Relaxed surfaces of CeLiCa2S3Se (Cmcm)

Miller indices refer to the conventional cell with roughly a = 4.1 Å, b = 13.4 Å, c = 13.9 Å. A slab's termination, or an adsorbate's site, needn't be the most stable one. Unless it was free, the lattice is the bulk crystal's, which may come from another functional.

A (012) slab (32 Ca, 16 Ce, 16 Li, 48 S and 16 Se atoms), relaxed in r2SCAN with the first 56 atoms held:
128
Lattice="8.0475 0 0 4.0398 29.7946 0 0 0 27.7769" pbc="T T F"
Ce 6.015 17.806 11.678
Ce 10.038 17.806 11.678
S 4.025 2.094 12.098
S 8.049 2.094 12.098
S 2.013 5.587 12.183
S 6.037 5.587 12.183
S 4.037 27.961 12.238
S 8.061 27.961 12.238
Ca 6.048 25.888 12.258
Ca 10.072 25.888 12.258
Se 4.028 9.015 12.371
Se 8.051 9.015 12.371
Se 4.036 23.913 12.371
Se 8.06 23.913 12.371
S 4.035 19.864 12.503
S 8.058 19.864 12.503
Ca 6.047 21.937 12.484
Ca 10.071 21.937 12.484
S 2.019 12.443 12.558
S 6.043 12.443 12.558
S 4.03 15.936 12.643
S 8.054 15.936 12.643
Ce 2.041 0.225 13.063
Ce 6.065 0.225 13.063
Li 2.019 14.703 13.28
Li 6.043 14.703 13.28
Ca 4.025 4.37 13.861
Ca 8.048 4.37 13.861
Ca 2.015 7.778 13.916
Ca 6.039 7.778 13.916
Li 4.037 27.241 14.497
Li 8.06 27.241 14.497
Ce 3.999 11.924 14.714
Ce 8.022 11.924 14.714
S 6.049 26.007 15.134
S 10.073 26.007 15.134
S 4.037 29.5 15.219
S 8.061 29.5 15.219
Ca 4.033 20.006 15.293
Ca 8.056 20.006 15.293
S 6.045 22.079 15.273
S 10.068 22.079 15.273
Se 2.012 3.133 15.406
Se 6.036 3.133 15.406
Se 6.044 18.031 15.406
Se 10.067 18.031 15.406
S 2.019 13.982 15.539
S 6.043 13.982 15.539
Ca 4.031 16.055 15.519
Ca 8.055 16.055 15.519
S 4.027 6.561 15.594
S 8.05 6.561 15.594
S 2.015 10.054 15.679
S 6.038 10.054 15.679
Ce 4.065 24.137 16.099
Ce 8.089 24.137 16.099
Ca 4.031 16.167 8.232
Ca 8.055 16.167 8.232
Li 4.03 9.147 8.263
Li 8.054 9.147 8.263
S 2.019 7.818 8.953
S 6.042 7.818 8.953
Se 2.011 0.102 9.156
Se 6.034 0.102 9.156
Ca 4.022 2.195 9.225
Ca 8.045 2.195 9.225
S 2.01 4.094 9.155
S 6.034 4.094 9.155
S 4.03 11.278 9.156
S 8.054 11.278 9.156
S 6.048 25.862 9.344
S 10.072 25.862 9.344
Se 6.043 15.027 9.534
Se 10.067 15.027 9.534
Ce 4.035 23.871 9.468
Ce 8.059 23.871 9.468
Ca 4.038 28.02 9.489
Ca 8.062 28.02 9.489
S 4.031 18.294 9.622
S 8.054 18.294 9.622
S 6.047 21.952 9.575
S 10.071 21.952 9.575
Li 4.033 20.501 10.03
Li 8.057 20.501 10.03
Ce 4.039 6.204 10.139
Ce 8.063 6.204 10.139
Ca 2.018 10.161 10.628
Ca 6.041 10.161 10.628
Ca 4.031 13.331 10.787
Ca 8.055 13.331 10.787
Li 2.012 3.376 11.428
Li 6.035 3.376 11.428
Li 4.028 8.773 16.349
Li 8.052 8.773 16.349
Ca 6.049 28.612 16.989
Ca 10.072 28.612 16.989
Ca 4.022 1.988 17.148
Ca 8.046 1.988 17.148
Ce 2.001 5.945 17.638
Ce 6.024 5.945 17.638
Li 6.047 21.442 17.747
Li 10.07 21.442 17.747
S 4.033 19.991 18.202
S 8.056 19.991 18.202
S 6.049 23.649 18.155
S 10.072 23.649 18.155
Se 4.036 26.916 18.243
Se 8.06 26.916 18.243
Ca 2.018 13.923 18.288
Ca 6.041 13.923 18.288
Ce 6.044 18.072 18.309
Ce 10.068 18.072 18.309
S 4.032 16.081 18.433
S 8.055 16.081 18.433
S 2.01 0.87 18.621
S 6.034 0.87 18.621
S 4.03 8.055 18.622
S 8.054 8.055 18.622
Ca 2.018 9.954 18.552
Ca 6.042 9.954 18.552
Se 4.029 12.046 18.621
Se 8.053 12.046 18.621
S 4.021 4.33 18.824
S 8.045 4.33 18.824
Li 2.01 3.002 19.514
Li 6.034 3.002 19.514
Ca 6.048 25.776 19.545
Ca 10.072 25.776 19.545

A (133) slab (24 Ca, 12 Ce, 12 Li, 36 S and 12 Se atoms, net moment 0.1 μB), relaxed in r2SCAN with the first 39 atoms held:
96
Lattice="8.9605 0 0 0.8241 16.3163 0 0 0 30.2671" pbc="T T F"
S 1.365 3.394 12.05
Ca 1.376 8.478 12.103
S 4.985 5.115 12.481
Ce 7.876 5.089 12.52
Se 4.068 9.006 12.768
Ce 9.221 12.923 13.017
S 3.152 12.898 13.056
Ca 6.76 9.534 13.433
Li 5.533 12.597 13.517
S 6.772 14.619 13.487
Ca 4.048 15.531 13.797
S 1.365 6.203 13.883
Se 0.532 0.036 14.013
S 0.523 10.185 14.143
Ca 6.8 0.857 14.229
S 4.077 1.769 14.539
Li 5.315 3.791 14.509
Ca 4.088 6.854 14.593
Ce 1.628 3.465 15.009
S 7.697 3.491 14.97
Se 6.78 7.382 15.258
Ce 2.972 11.299 15.506
S 5.864 11.273 15.545
Ca 0.512 7.91 15.923
Li 8.245 10.972 16.006
S 9.484 12.995 15.976
Ca 6.76 13.906 16.287
S 4.077 4.578 16.372
Se 4.068 14.728 16.502
S 3.236 8.561 16.632
Ca 1.376 15.549 16.718
S 6.789 0.145 17.028
Li 8.028 2.167 16.998
Ca 6.8 5.229 17.082
Ce 4.34 1.84 17.499
S 1.448 1.866 17.459
Se 0.532 5.757 17.747
S 8.576 9.649 18.035
Ce 5.684 9.675 17.995
Se 7.617 12.701 7.956
S 6.625 16.301 8.238
Ce 3.13 0.368 8.48
S 0.472 1.464 8.525
Li 8.882 15.843 8.465
Ca 1.31 12.807 8.674
Se 3.925 3.151 8.83
Ca 6.722 2.526 8.897
S 5.129 9.275 8.931
S 3.916 13.623 9.009
Ca 1.294 4.084 9.32
S 7.595 5.072 9.537
Ca 7.535 10.308 9.541
Li 8.916 6.948 9.648
S 2.248 6.637 10.065
Ce 6.534 14.234 10.134
Ce 5.088 7.037 10.292
Se 1.222 10.829 10.547
S 9.401 14.6 10.61
Ca 4.058 11.096 10.715
Li 2.853 14.281 11.017
S 3.222 0.016 11.161
Ca 0.437 0.872 11.323
S 7.671 7.888 11.419
Se 6.876 2.108 11.686
Ca 4.091 2.565 11.707
S 6.702 11.758 11.679
Li 2.589 5.407 12.025
Ca 3.215 6.31 18.434
Li 2.049 9.387 18.473
S 3.267 11.419 18.498
Ca 9.488 12.214 18.759
S 6.807 2.888 18.948
S 5.884 6.897 19.127
Se 6.897 13.341 19.093
Ca 4.145 13.95 19.186
S 1.416 14.753 19.391
Li 1.717 0.522 19.474
Ca 0.476 3.649 19.773
Ce 7.894 16.3 19.864
S 4.144 0.302 20.144
Ce 8.547 7.711 20.194
Se 3.278 4.162 20.475
S 2.374 8.176 20.475
Ca 6.008 4.697 20.737
Li 4.668 7.915 20.886
S 5.96 9.826 20.944
Ca 3.29 10.738 21.185
S 0.512 1.168 21.453
S 8.355 5.446 21.639
Se 0.646 11.663 21.724
Ca 6.844 12.33 21.714
Ca 2.957 1.939 21.918
Li 5.486 15.132 21.936
S 4.092 13.317 22.055
Ce 1.441 14.408 22.117
S 7.71 14.975 22.432

A (001) slab (8 Ca, 4 Ce, 4 Li, 12 S and 4 Se atoms), relaxed in r2SCAN with the first 14 atoms held:
32
Lattice="6.917 0 0 2.336 7.701 0 0 0 29.2441" pbc="T T F"
Li 2.481 1.349 12.945
Ce 6.047 2.336 12.945
S 1.736 3.677 12.945
Li 3.649 5.2 12.945
Ce 7.215 6.186 12.945
S 2.904 7.527 12.945
S 4.085 0.862 14.622
S 5.253 4.713 14.622
Ca 2.898 3.325 15.555
Ca 4.066 7.175 15.555
Se 0.584 1.925 16.361
Se 1.752 5.776 16.361
Ca 5.187 0.525 17.167
Ca 6.355 4.376 17.167
S 4.269 2.924 7.835
Ca 5.279 0.713 8.811
Ca 6.374 4.186 8.775
Se 8.569 5.847 9.458
Se 7.439 1.957 9.984
Ca 2.97 3.357 10.173
Ca 3.962 7.168 10.472
S 4.025 0.814 11.247
S 5.231 4.788 11.226
S 4.048 2.952 17.927
S 5.177 6.866 18.246
Ce 1.801 1.705 19.358
Ce 2.944 5.23 19.377
S 7.268 4.102 19.686
S 6.361 0.148 19.839
Li 6.795 6.412 20.003
Li 5.336 2.52 20.175
S 3.29 3.156 21.152
